Relaxed structures: P6322 BaAl2O4(10-10) on I-42d SiO2(101)

2 cells of BaAl2O4(10-10) on 4 of SiO2(101), with [1-213] along [010]; the film is strained by −1.8% and −5.0% in the plane and +3.2% along its normal. The learned potential PET-MAD placed the film on the substrate, for up to three pairs of terminations. DFT then relaxed up to 6 Å on each side of the interface, with the rest of the substrate held and the rest of the film rigid, and the same atoms of each slab alone.

The interface (40 Al, 20 Ba, 160 O and 40 Si atoms), relaxed in r2SCAN+rVV10:
260
Lattice="-9.7713 0 0 -4.8856 -8.7825 0 0 0 57.6" pbc="T T F"
O -11.681 -6.268 7.118
O -6.796 -6.268 7.118
Si -12.254 -6.561 8.51
Si -7.369 -6.561 8.51
O -13.494 -7.641 8.687
O -8.608 -7.641 8.687
O -11.11 -3.245 8.719
O -6.225 -3.245 8.719
Si -10.04 -2.191 9.173
Si -5.154 -2.191 9.173
O -5.521 -0.689 9.208
O -0.635 -0.689 9.208
O -8.03 -5.207 9.295
O -3.144 -5.207 9.295
O -8.594 -2.635 9.545
O -3.708 -2.635 9.545
Si -9.822 -7.939 9.666
Si -4.936 -7.939 9.666
O -11.121 -7.025 9.656
O -6.236 -7.025 9.656
Si -7.444 -3.815 9.685
Si -2.558 -3.815 9.685
O -14.155 -8.125 11.178
O -9.269 -8.125 11.178
O -11.702 -3.647 11.165
O -6.816 -3.647 11.165
Si -9.771 -8.154 12.712
Si -4.886 -8.154 12.712
Si -7.329 -3.762 12.712
Si -2.443 -3.762 12.712
O -8.55 -4.814 12.781
O -3.664 -4.814 12.781
O -6.107 -0.422 12.781
O -1.221 -0.422 12.781
O -10.299 -6.716 13.219
O -5.413 -6.716 13.219
O -7.856 -2.325 13.219
O -2.97 -2.325 13.219
O -13.435 -8.618 13.657
O -8.55 -8.618 13.657
Si -9.771 -5.279 13.726
Si -4.886 -5.279 13.726
O -10.993 -4.227 13.657
O -6.107 -4.227 13.657
Si -7.329 -0.887 13.726
Si -2.443 -0.887 13.726
O -9.244 -5.357 15.249
O -4.359 -5.357 15.249
O -6.801 -0.966 15.249
O -1.916 -0.966 15.249
O -10.993 -6.487 16.841
O -6.107 -6.487 16.841
Si -9.771 -5.436 16.771
Si -4.886 -5.436 16.771
O -8.55 -2.096 16.841
O -3.664 -2.096 16.841
Si -7.328 -1.044 16.771
Si -2.443 -1.044 16.771
O -12.741 -8.389 17.279
O -7.856 -8.389 17.279
O -10.299 -3.998 17.279
O -5.413 -3.998 17.279
O -8.55 -5.901 17.717
O -3.664 -5.901 17.717
O -6.107 -1.509 17.717
O -1.221 -1.509 17.717
Si -12.214 -6.952 17.786
Si -7.329 -6.952 17.786
Si -9.771 -2.561 17.786
Si -4.886 -2.561 17.786
O -11.687 -7.03 19.309
O -6.801 -7.03 19.309
O -9.244 -2.639 19.309
O -4.359 -2.639 19.309
Si -12.214 -7.109 20.831
Si -7.329 -7.109 20.831
Si -9.771 -2.718 20.831
Si -4.886 -2.718 20.831
O -13.435 -8.16 20.901
O -8.55 -8.16 20.901
O -10.993 -3.769 20.901
O -6.107 -3.769 20.901
O -12.741 -5.672 21.339
O -7.856 -5.672 21.339
O -10.298 -1.28 21.339
O -5.413 -1.28 21.339
Si -9.765 -8.641 21.841
O -10.99 -7.585 21.793
O -6.103 -7.574 21.786
Si -2.445 -4.227 21.818
O -8.554 -3.173 21.764
O -3.668 -3.181 21.773
Si -4.887 -8.637 21.866
Si -7.333 -4.215 21.867
O -11.607 -4.256 23.3
O -4.304 -0.121 23.325
O -6.881 -4.105 23.424
O -9.329 -0.049 23.42
O -3.904 -5.36 24.407
O -9.152 -6.771 24.736
Si -2.567 -4.472 24.715
Si -9.344 -8.373 24.828
Si -7.201 -3.945 25.008
Si -9.688 -0.08 24.997
O -8.761 -4.228 25.334
O -2.998 -3.005 25.282
O -10.814 -8.714 25.41
O -5.33 -7.4 25.432
O -0.999 -1.219 25.427
O -11.211 -5.195 25.63
O -6.728 -2.497 25.64
Si -4.862 -5.845 25.654
O -6.299 -5.062 25.747
Si -9.603 -5.571 25.784
O -3.408 -0.4 25.789
O -8.384 -0.48 25.865
Si -2.434 -1.703 26.048
Si -6.875 -0.966 26.206
O -4.061 -5.464 26.946
O -9.436 -6.157 27.225
O -2.277 -2.055 27.614
O -6.677 -0.8 27.805
Ba -7.444 -7.599 28.075
Ba -11.938 -6.655 28.055
Ba -5.353 -3.719 28.378
Ba -9.349 -1.746 28.364
O -4.67 -7.963 28.529
O -7.872 -3.768 28.61
O -4.194 -0.785 28.94
Al -2.874 -1.813 29.35
Al -5.813 -0.6 29.467
O -6.296 -5.786 29.719
Al -4.909 -6.871 29.836
O -3.657 -5.684 29.833
Al -7.865 -4.945 29.856
O -8.799 -6.401 29.983
O -1.647 -0.832 29.984
O -6.144 -2.015 30.373
O -11.036 -7.97 30.463
O -3.26 -3.064 30.506
Al -10.094 -6.562 31.078
O -11.084 -5.119 31.075
Al -3.004 -4.725 31.083
O -8.966 -1.546 31.074
Al -0.62 -0.578 31.334
O -5.06 -7.677 31.407
O -7.862 -4.115 31.426
Al -7.489 -2.412 31.372
Ba -6.566 -5.964 32.738
O -3.663 -5.185 32.69
Ba -4.175 -1.573 32.716
O -9.548 -6.576 32.766
Ba -12.605 -7.977 32.869
O -1.34 -1.093 32.85
Ba -10.129 -3.657 32.955
O -6.979 -1.859 32.96
Al -9.259 -7.261 34.348
Al -3.864 -4.582 34.347
Al -6.816 -2.87 34.348
Al -1.421 -0.19 34.347
O -10.45 -8.523 34.426
O -7.785 -8.12 34.373
O -5.117 -7.71 34.424
O -8.007 -4.132 34.426
O -5.342 -3.729 34.373
O -2.674 -3.318 34.424
O -9.254 -6.295 35.799
O -3.864 -5.549 35.797
O -6.811 -1.904 35.799
O -1.421 -1.157 35.797
Al -4.347 -7.218 35.905
Al -8.777 -4.625 35.906
Al -1.904 -2.826 35.905
Al -6.334 -0.234 35.906
O -12.672 -8.121 35.962
O -10.229 -3.73 35.962
O -10.475 -8.63 37.439
Ba -7.783 -8.118 37.396
O -5.093 -7.603 37.437
O -8.032 -4.239 37.439
Ba -5.34 -3.727 37.396
O -2.651 -3.212 37.437
Ba -11.447 -5.922 37.486
Ba -9.004 -1.531 37.486
Al -5.085 -6.777 38.978
O -6.563 -5.925 39.004
Al -8.037 -5.066 38.979
Al -2.642 -2.386 38.978
O -4.12 -1.534 39.004
Al -5.595 -0.675 38.979
O -9.229 -6.327 39.056
O -3.896 -5.514 39.055
O -6.786 -1.936 39.056
O -1.453 -1.123 39.055
O -10.475 -8.491 40.43
O -5.085 -7.744 40.428
O -8.033 -4.1 40.43
O -2.643 -3.353 40.428
Al -9.999 -6.821 40.536
Al -3.126 -5.022 40.536
Al -7.556 -2.429 40.536
Al -0.683 -0.631 40.536
O -11.451 -5.926 40.593
O -9.008 -1.534 40.593
Ba -6.562 -5.923 42.027
Ba -4.119 -1.531 42.027
Ba -12.668 -8.117 42.117
O -9.253 -6.434 42.07
O -3.872 -5.408 42.068
Ba -10.225 -3.726 42.117
O -6.81 -2.043 42.07
O -1.429 -1.016 42.068
O -7.785 -8.12 43.635
Al -9.259 -7.261 43.61
Al -3.864 -4.582 43.609
O -5.342 -3.729 43.635
Al -6.816 -2.87 43.61
Al -1.421 -0.19 43.609
O -10.45 -8.523 43.687
O -5.117 -7.71 43.686
O -8.007 -4.132 43.687
O -2.674 -3.318 43.686
O -12.674 -8.126 45.09
O -9.223 -6.299 45.066
O -3.891 -5.548 45.063
O -10.231 -3.735 45.09
O -6.78 -1.908 45.066
O -1.448 -1.156 45.063
Al -4.354 -7.226 45.171
Al -8.769 -4.618 45.173
Al -1.911 -2.834 45.171
Al -6.326 -0.227 45.173
Ba -11.446 -5.921 46.554
Ba -9.003 -1.53 46.554
O -10.573 -8.549 46.733
Ba -7.784 -8.118 46.674
O -4.997 -7.683 46.729
O -8.13 -4.157 46.733
Ba -5.341 -3.727 46.674
O -2.554 -3.292 46.729
O -6.565 -5.924 47.889
O -4.122 -1.533 47.889
Al -5.111 -6.785 48.26
Al -8.014 -5.057 48.263
Al -2.668 -2.394 48.26
Al -5.572 -0.666 48.263
O -9.382 -6.148 48.414
O -3.747 -5.688 48.408
O -6.939 -1.756 48.414
O -1.304 -1.297 48.408
O -10.303 -8.505 49.692
O -5.25 -7.729 49.689
Al -10.255 -6.838 49.72
Al -2.868 -5.005 49.714
O -7.86 -4.114 49.692
O -2.807 -3.338 49.689
Al -7.812 -2.447 49.72
Al -0.425 -0.614 49.714
O -11.452 -5.925 50.47
O -9.009 -1.534 50.47

The strained slab of P6322 BaAl2O4(10-10) alone (40 Al, 20 Ba and 80 O atoms), relaxed in r2SCAN+rVV10:
140
Lattice="-9.7713 0 0 -4.8856 -8.7825 0 0 0 35.84" pbc="T T F"
O -10.52 -8.379 6.792
O -5.014 -7.999 6.842
O -8.056 -4.132 6.811
Ba -7.824 -8.133 6.915
Ba -11.418 -5.98 6.948
Ba -5.546 -3.859 6.868
O -11.525 -3.339 6.985
Ba -9.326 -1.821 6.955
O -4.183 -1.824 7.708
Al -5.544 -0.723 8.094
Al -5.074 -6.965 8.216
O -6.592 -6.073 8.193
Al -2.631 -2.5 8.215
O -3.979 -5.564 8.301
Al -8.031 -5.07 8.262
O -9.249 -6.29 8.403
O -6.773 -1.939 8.374
O -1.84 -0.974 8.613
O -10.148 -8.672 9.651
O -2.804 -3.416 9.728
O -9.164 -1.739 9.702
O -5.052 -7.776 9.802
Al -10.009 -6.941 9.826
O -11.566 -6.169 9.79
Al -3.182 -5.12 9.81
O -7.883 -4.177 9.773
Al -7.588 -2.458 9.822
Al -0.726 -0.648 9.889
Ba -6.572 -5.966 11.318
Ba -4.107 -1.581 11.344
O -9.35 -6.457 11.379
O -3.859 -5.461 11.391
Ba -10.247 -3.777 11.408
O -6.935 -2.017 11.394
O -1.356 -1.108 11.446
Ba -12.688 -8.141 11.473
O -7.808 -8.145 12.945
Al -9.282 -7.286 12.92
Al -3.887 -4.606 12.919
O -5.365 -3.754 12.945
Al -6.839 -2.895 12.92
Al -1.444 -0.215 12.919
O -10.474 -8.547 12.998
O -5.141 -7.734 12.997
O -8.031 -4.156 12.998
O -2.698 -3.343 12.997
O -9.277 -6.32 14.371
O -3.887 -5.573 14.37
O -6.835 -1.929 14.371
O -1.444 -1.182 14.37
O -12.695 -8.146 14.534
Al -4.37 -7.242 14.478
Al -8.801 -4.65 14.478
O -10.253 -3.755 14.534
Al -1.928 -2.851 14.478
Al -6.358 -0.258 14.478
O -10.498 -8.655 16.011
Ba -7.806 -8.143 15.968
O -5.117 -7.628 16.009
O -8.055 -4.263 16.011
Ba -5.364 -3.752 15.968
O -2.674 -3.237 16.009
Ba -11.47 -5.947 16.058
Ba -9.027 -1.555 16.058
Al -5.108 -6.802 17.55
O -9.252 -6.352 17.629
O -6.587 -5.949 17.576
O -3.919 -5.538 17.628
Al -8.061 -5.09 17.551
Al -2.666 -2.41 17.55
O -6.809 -1.961 17.629
O -4.144 -1.558 17.576
O -1.476 -1.147 17.628
Al -5.618 -0.699 17.551
O -10.499 -8.516 19.002
O -5.109 -7.769 19.001
O -8.056 -4.125 19.002
O -2.666 -3.378 19.001
Al -10.022 -6.845 19.109
Al -3.149 -5.047 19.108
Al -7.579 -2.454 19.109
Al -0.706 -0.655 19.108
O -11.474 -5.95 19.165
O -9.031 -1.559 19.165
O -9.277 -6.459 20.642
Ba -6.585 -5.947 20.599
O -3.895 -5.432 20.64
O -6.834 -2.068 20.642
Ba -4.142 -1.556 20.599
O -1.452 -1.041 20.64
Ba -12.691 -8.142 20.689
Ba -10.249 -3.751 20.689
O -7.808 -8.145 22.207
Al -9.282 -7.286 22.182
Al -3.887 -4.606 22.181
O -5.365 -3.754 22.207
Al -6.839 -2.895 22.182
Al -1.444 -0.215 22.181
O -10.474 -8.547 22.26
O -5.141 -7.734 22.259
O -8.031 -4.156 22.26
O -2.698 -3.343 22.259
O -9.246 -6.324 23.639
O -3.914 -5.572 23.635
O -6.803 -1.933 23.639
O -1.471 -1.181 23.635
O -12.697 -8.15 23.662
Al -4.377 -7.25 23.744
Al -8.792 -4.643 23.745
O -10.254 -3.759 23.662
Al -1.934 -2.859 23.744
Al -6.35 -0.252 23.745
Ba -11.469 -5.945 25.126
Ba -9.026 -1.554 25.126
Ba -7.807 -8.143 25.246
Ba -5.364 -3.751 25.246
O -10.596 -8.573 25.305
O -5.021 -7.708 25.301
O -8.153 -4.182 25.305
O -2.578 -3.317 25.301
O -6.588 -5.949 26.461
O -4.146 -1.558 26.461
Al -5.134 -6.809 26.832
Al -8.038 -5.082 26.836
Al -2.692 -2.418 26.832
Al -5.595 -0.691 26.836
O -9.406 -6.172 26.986
O -3.77 -5.713 26.98
O -6.963 -1.781 26.986
O -1.327 -1.321 26.98
O -10.326 -8.53 28.265
O -5.273 -7.754 28.261
Al -10.279 -6.862 28.293
Al -2.891 -5.03 28.286
O -7.883 -4.139 28.265
O -2.83 -3.362 28.261
Al -7.836 -2.471 28.293
Al -0.448 -0.639 28.286
O -11.476 -5.95 29.043
O -9.033 -1.559 29.043

The interface (40 Al, 20 Ba, 160 O and 40 Si atoms), relaxed in r2SCAN+rVV10:
260
Lattice="-9.7713 0 0 -4.8856 -8.7825 0 0 0 56" pbc="T T F"
O -11.681 -6.268 6.698
O -6.796 -6.268 6.698
Si -12.254 -6.561 8.09
Si -7.369 -6.561 8.09
O -13.494 -7.641 8.267
O -8.608 -7.641 8.267
O -11.11 -3.245 8.299
O -6.225 -3.245 8.299
Si -10.04 -2.191 8.753
Si -5.154 -2.191 8.753
O -5.521 -0.689 8.788
O -0.635 -0.689 8.788
O -8.03 -5.207 8.875
O -3.144 -5.207 8.875
O -8.594 -2.635 9.125
O -3.708 -2.635 9.125
Si -9.822 -7.939 9.246
Si -4.936 -7.939 9.246
O -11.121 -7.025 9.236
O -6.236 -7.025 9.236
Si -7.444 -3.815 9.265
Si -2.558 -3.815 9.265
O -11.702 -3.647 10.745
O -6.816 -3.647 10.745
O -14.155 -8.125 10.758
O -9.269 -8.125 10.758
Si -9.771 -8.154 12.291
Si -4.886 -8.154 12.291
Si -7.329 -3.762 12.291
Si -2.443 -3.762 12.291
O -8.55 -4.814 12.361
O -3.664 -4.814 12.361
O -6.107 -0.422 12.361
O -1.221 -0.422 12.361
O -10.299 -6.716 12.799
O -5.413 -6.716 12.799
O -7.856 -2.325 12.799
O -2.97 -2.325 12.799
O -13.435 -8.618 13.237
O -8.55 -8.618 13.237
O -10.993 -4.227 13.237
O -6.107 -4.227 13.237
Si -9.771 -5.279 13.306
Si -4.886 -5.279 13.306
Si -7.329 -0.887 13.306
Si -2.443 -0.887 13.306
O -9.244 -5.357 14.829
O -4.359 -5.357 14.829
O -6.801 -0.966 14.829
O -1.916 -0.966 14.829
O -10.993 -6.487 16.421
O -6.107 -6.487 16.421
Si -9.771 -5.436 16.351
Si -4.886 -5.436 16.351
O -8.55 -2.096 16.421
O -3.664 -2.096 16.421
Si -7.328 -1.044 16.351
Si -2.443 -1.044 16.351
O -12.741 -8.389 16.859
O -7.856 -8.389 16.859
O -10.299 -3.998 16.859
O -5.413 -3.998 16.859
O -8.55 -5.901 17.297
O -3.664 -5.901 17.297
O -6.107 -1.509 17.297
O -1.221 -1.509 17.297
Si -12.214 -6.952 17.366
Si -7.329 -6.952 17.366
Si -9.771 -2.561 17.366
Si -4.886 -2.561 17.366
O -11.687 -7.03 18.889
O -6.801 -7.03 18.889
O -9.244 -2.639 18.889
O -4.359 -2.639 18.889
Si -12.214 -7.109 20.411
Si -7.329 -7.109 20.411
Si -9.771 -2.718 20.411
Si -4.886 -2.718 20.411
O -13.435 -8.16 20.481
O -8.55 -8.16 20.481
O -10.993 -3.769 20.481
O -6.107 -3.769 20.481
O -12.741 -5.672 20.919
O -7.856 -5.672 20.919
O -10.298 -1.28 20.919
O -5.413 -1.28 20.919
O -3.666 -3.18 21.347
Si -9.776 -8.636 21.417
Si -4.887 -8.625 21.399
O -10.988 -7.574 21.354
O -6.105 -7.571 21.354
Si -2.451 -4.231 21.404
O -8.552 -3.19 21.367
Si -7.316 -4.224 21.486
O -14.09 -8.731 22.898
O -11.715 -4.332 22.917
O -4.4 -0.115 22.922
O -6.825 -4.143 23.081
O -9.637 -6.742 24.177
Si -5.091 -8.743 24.307
O -1.428 -0.996 24.263
Si -9.655 -8.353 24.391
Si -2.616 -4.32 24.382
O -3.817 -5.399 24.464
O -5.684 -7.25 24.59
Si -7.134 -3.924 24.677
O -3.249 -2.86 24.673
O -11.159 -8.752 24.853
O -8.618 -4.44 24.98
Si -9.766 -5.563 25.284
O -11.174 -4.761 25.343
O -7.026 -2.415 25.314
Si -2.601 -1.496 25.29
Si -4.941 -6.059 25.414
O -8.841 -0.431 25.385
O -3.719 -0.307 25.386
O -6.043 -4.766 25.674
Si -7.296 -0.845 25.723
O -4.366 -6.761 26.715
O -9.534 -6.31 26.658
O -1.972 -1.86 26.687
O -7.232 -0.34 27.313
Al -13.704 -8.144 27.71
Al -6.117 -4.187 27.73
Al -10.601 -2.186 27.912
Al -8.942 -5.477 28.02
O -7.231 -5.407 28.16
O -4.526 -4.392 28.242
O -9.78 -3.875 28.171
O -9.685 -0.772 28.158
O -6.766 -2.792 28.486
Al -6.557 -1.162 28.912
O -4.894 -0.645 28.927
O -13.586 -7.355 29.253
Al -3.905 -5.599 29.297
O -9.216 -6.568 29.379
O -12 -5.256 29.421
Al -8.774 -8.197 29.451
O -1.659 -2.388 29.46
Al -10.87 -4.03 29.588
Ba -3.917 -2.568 30.743
O -7.018 -0.901 30.656
Ba -0.214 -0.386 30.785
O -7.921 -8.666 30.857
O -4.581 -5.175 30.906
Ba -7.463 -4.742 30.861
Ba -11.264 -6.963 31.096
O -10.105 -4.394 31.072
O -6.286 -6.911 32.24
O -8.734 -2.408 32.311
Al -7.202 -1.634 32.304
Al -7.747 -7.8 32.394
Al -4.781 -6.077 32.379
Al -10.164 -3.355 32.443
O -13.446 -7.416 32.515
O -8.918 -6.542 32.505
O -6.077 -2.961 32.475
O -1.633 -2.145 32.471
O -4.79 -5.115 33.849
O -7.232 -0.724 33.849
O -7.737 -8.759 33.851
O -10.18 -4.368 33.851
Al -12.601 -7.837 33.957
O -11.155 -6.934 34.014
Al -9.703 -6.039 33.957
Al -5.273 -3.446 33.957
O -3.826 -2.543 34.014
Al -2.374 -1.647 33.957
Ba -6.266 -6.937 35.448
Ba -8.709 -2.546 35.448
O -13.348 -7.452 35.489
O -8.957 -6.425 35.491
Ba -12.372 -4.742 35.538
O -6.019 -3.06 35.489
O -1.629 -2.034 35.491
Ba -5.044 -0.351 35.538
Al -13.339 -8.278 37.03
Al -8.963 -5.598 37.031
Al -6.011 -3.887 37.03
Al -1.635 -1.207 37.031
O -7.712 -8.728 37.108
O -4.821 -5.15 37.107
O -7.489 -4.739 37.056
O -10.154 -4.336 37.108
O -7.264 -0.759 37.107
O -9.932 -0.348 37.056
O -13.339 -7.311 38.48
O -8.958 -6.564 38.482
O -6.011 -2.919 38.48
O -1.63 -2.173 38.482
Al -8.482 -8.234 38.588
Al -4.051 -5.642 38.588
O -12.376 -4.738 38.645
Al -10.924 -3.843 38.588
Al -6.494 -1.25 38.588
O -5.048 -0.347 38.645
O -7.736 -8.621 40.122
O -4.798 -5.256 40.12
Ba -7.487 -4.741 40.079
O -10.179 -4.229 40.122
O -7.24 -0.865 40.12
Ba -9.93 -0.35 40.079
Ba -11.151 -6.937 40.168
Ba -3.822 -2.546 40.168
Al -7.742 -7.793 41.662
O -13.371 -7.345 41.738
O -6.268 -6.934 41.687
O -8.933 -6.532 41.739
Al -4.789 -6.082 41.661
Al -10.184 -3.402 41.662
O -6.043 -2.954 41.738
O -8.71 -2.543 41.687
O -1.605 -2.141 41.739
Al -7.232 -1.691 41.661
O -7.737 -8.759 43.113
O -4.79 -5.115 43.111
O -10.18 -4.368 43.113
O -7.232 -0.724 43.111
Al -12.601 -7.837 43.219
Al -9.703 -6.039 43.219
Al -5.273 -3.446 43.219
Al -2.374 -1.647 43.219
O -11.155 -6.934 43.276
O -3.826 -2.543 43.276
O -13.388 -7.486 44.735
Ba -6.266 -6.938 44.711
O -8.919 -6.392 44.736
O -6.059 -3.095 44.735
Ba -8.709 -2.546 44.711
O -1.591 -2 44.736
Ba -12.372 -4.744 44.81
Ba -5.044 -0.352 44.81
Al -13.324 -8.274 46.296
Al -8.979 -5.602 46.295
Al -5.995 -3.883 46.296
Al -1.651 -1.21 46.295
O -4.747 -5.089 46.366
O -7.488 -4.742 46.403
O -10.229 -4.396 46.368
O -7.189 -0.698 46.366
O -9.931 -0.351 46.403
O -2.9 -0.005 46.368
O -13.282 -7.25 47.708
O -9.019 -6.622 47.71
O -5.953 -2.859 47.708
O -1.69 -2.231 47.71
Al -8.421 -8.269 47.939
Al -4.108 -5.605 47.937
Al -10.864 -3.877 47.939
Al -6.551 -1.213 47.937
O -12.374 -4.738 48.151
O -5.045 -0.347 48.151
Ba -7.487 -4.759 49.205
Ba -9.93 -0.367 49.205
O -7.485 -8.564 49.347
Ba -11.154 -6.939 49.262
O -5.043 -5.297 49.343
O -9.928 -4.173 49.347
Ba -3.826 -2.548 49.262
O -7.486 -0.906 49.343

The strained slab of P6322 BaAl2O4(10-10) alone (40 Al, 20 Ba and 80 O atoms), relaxed in r2SCAN+rVV10:
140
Lattice="-9.7713 0 0 -4.8856 -8.7825 0 0 0 35.84" pbc="T T F"
O -7.3 -5.278 6.876
O -9.761 -0.897 6.874
Al -13.549 -8.562 7.492
Al -8.807 -5.7 7.505
O -10.026 -4.561 7.496
Al -6.202 -4.163 7.498
Al -1.495 -1.321 7.505
O -2.712 -0.179 7.497
O -4.598 -4.584 7.688
O -7.061 -0.204 7.681
O -4.332 -7.392 8.601
O -6.755 -2.998 8.613
O -8.917 -6.828 8.787
O -1.607 -2.452 8.783
Al -8.463 -8.526 8.914
Al -4.068 -5.687 8.907
Al -10.906 -4.145 8.911
Al -6.518 -1.289 8.91
O -12.203 -5.255 9.228
O -4.889 -0.832 9.241
O -7.672 -8.722 10.493
Ba -11.071 -7.147 10.541
O -4.819 -5.303 10.481
O -10.117 -4.33 10.492
Ba -3.752 -2.749 10.531
O -7.273 -0.912 10.483
Ba -7.505 -4.828 10.627
Ba -9.949 -0.437 10.626
Al -7.725 -7.891 12.02
Al -4.772 -6.152 12.012
Al -10.171 -3.5 12.02
Al -7.218 -1.762 12.013
O -13.361 -7.43 12.094
O -6.249 -7.02 12.098
O -8.916 -6.626 12.11
O -6.034 -3.038 12.094
O -8.695 -2.63 12.101
O -1.591 -2.235 12.108
O -4.78 -5.199 13.477
O -10.17 -4.452 13.478
O -7.223 -0.808 13.477
O -2.842 -0.061 13.478
Al -12.592 -7.922 13.585
O -11.146 -7.018 13.641
Al -9.694 -6.123 13.585
Al -5.263 -3.53 13.585
O -3.817 -2.627 13.641
Al -2.365 -1.732 13.585
O -13.338 -7.536 15.116
Ba -6.256 -7.021 15.075
O -8.948 -6.509 15.118
O -6.01 -3.145 15.116
Ba -8.699 -2.63 15.075
O -1.62 -2.118 15.118
Ba -12.363 -4.826 15.165
Ba -5.035 -0.435 15.165
Al -13.33 -8.362 16.657
Al -8.954 -5.682 16.659
O -4.812 -5.234 16.735
O -7.48 -4.823 16.683
O -10.145 -4.421 16.736
Al -6.001 -3.971 16.657
Al -1.625 -1.291 16.659
O -7.255 -0.843 16.735
O -9.923 -0.432 16.683
O -2.817 -0.029 16.736
O -13.33 -7.395 18.108
O -8.949 -6.648 18.109
O -6.002 -3.004 18.108
O -1.621 -2.257 18.109
Al -8.472 -8.319 18.216
Al -4.042 -5.726 18.215
Al -10.915 -3.927 18.216
Al -6.485 -1.335 18.215
O -12.367 -4.822 18.272
O -5.039 -0.431 18.272
O -7.727 -8.705 19.749
O -4.788 -5.34 19.747
Ba -7.478 -4.825 19.706
O -10.17 -4.314 19.749
O -7.231 -0.949 19.747
Ba -9.921 -0.434 19.706
Ba -11.142 -7.022 19.796
Ba -3.813 -2.631 19.796
Al -7.732 -7.878 21.289
O -6.258 -7.019 21.314
Al -4.78 -6.167 21.288
Al -10.175 -3.486 21.289
O -8.701 -2.628 21.314
Al -7.223 -1.775 21.288
O -13.362 -7.43 21.366
O -8.924 -6.616 21.367
O -6.034 -3.038 21.366
O -1.595 -2.225 21.367
O -4.78 -5.199 22.739
O -10.17 -4.452 22.74
O -7.223 -0.808 22.739
O -2.842 -0.061 22.74
Al -12.592 -7.922 22.846
Al -9.694 -6.123 22.847
Al -5.263 -3.53 22.846
Al -2.365 -1.732 22.847
O -11.146 -7.018 22.903
O -3.817 -2.627 22.903
Ba -6.257 -7.022 24.339
Ba -8.7 -2.631 24.339
O -13.378 -7.57 24.363
O -8.91 -6.476 24.364
Ba -12.363 -4.828 24.438
O -6.05 -3.179 24.363
O -1.582 -2.085 24.364
Ba -5.035 -0.436 24.438
Al -13.314 -8.358 25.923
Al -8.97 -5.686 25.922
Al -5.986 -3.967 25.923
Al -1.641 -1.295 25.922
O -4.737 -5.173 25.994
O -7.479 -4.826 26.031
O -10.22 -4.48 25.996
O -7.18 -0.782 25.994
O -9.921 -0.435 26.031
O -2.891 -0.089 25.996
O -13.273 -7.335 27.336
O -9.01 -6.707 27.337
O -5.944 -2.943 27.336
O -1.681 -2.316 27.337
Al -8.412 -8.353 27.567
Al -4.098 -5.689 27.564
Al -10.855 -3.962 27.567
Al -6.541 -1.298 27.564
O -12.364 -4.822 27.779
O -5.036 -0.431 27.779
Ba -7.478 -4.843 28.832
Ba -9.921 -0.452 28.832
Ba -11.145 -7.024 28.89
Ba -3.816 -2.633 28.89
O -7.476 -8.648 28.975
O -5.034 -5.381 28.97
O -9.918 -4.257 28.975
O -7.476 -0.99 28.97
